Relaxed point defects in Ni3GaSi5 (Imm2)

Each is one defect in a periodic cell, named by the atoms that it adds and removes. Nearby atoms may have rearranged, and its site needn't be the most stable one. Unless it was free, the lattice is the bulk crystal's, which may come from another functional.

One interstitial H atom (Ga5HNi15Si25), relaxed in r2SCAN with the lattice free:
46
Lattice="-5.7539 -5.7679 2.6929 -7.6697 -0.0001 -5.3812 26.8554 -0.0138 5.3648" pbc="T T T"
Si -7.672 -1.932 -4.055
Ni -5.734 -1.985 -2.728
Ni -1.909 -1.941 -2.722
Si -5.733 -3.86 -1.351
Si -1.909 -3.823 -1.367
Si 0.019 -1.897 -1.364
Si 3.851 -1.911 -1.367
Ga 5.752 -0.006 -1.365
Si -7.668 -5.757 -1.323
Si -3.81 -1.91 -1.348
Ni -3.821 -3.805 -0.054
Ni 0.002 -3.793 -0.055
Ni 3.853 -3.793 -0.04
Ni 3.84 -0.003 0.068
Ni 7.658 -0.008 0.074
Ga -3.829 -5.77 1.337
Ga 3.741 -5.76 1.312
Si -1.912 -3.866 1.328
Si 1.918 -3.853 1.321
Si 9.625 -3.851 1.333
Si 5.767 -3.787 1.324
Si 15.356 -1.954 1.321
Si 3.842 -1.926 1.334
Si 7.675 -1.926 1.339
Si 11.517 -1.922 1.317
Si 9.604 -0.007 1.34
Si 17.295 -0.011 1.364
Si 21.114 -0.014 1.352
Ni 9.603 -1.969 2.639
Ni 13.434 -1.984 2.629
Ni 17.262 -2.002 2.644
Ni 5.769 -5.735 2.725
Ni 9.63 -5.775 2.778
Ni 13.449 -5.778 2.76
Si 19.195 -2.061 3.933
Si 7.694 -5.772 4.038
Si 17.247 -3.872 4.021
Si 9.601 -3.834 4.023
Si 13.431 -3.846 4.016
Si 15.341 -1.924 4.016
H 19.21 -0.344 3.955
Ni 15.349 -3.797 5.346
Ni 19.193 -3.803 5.336
Ga 15.467 -5.761 6.694
Ga 19.199 -5.77 6.72
Si 21.122 -3.875 6.7
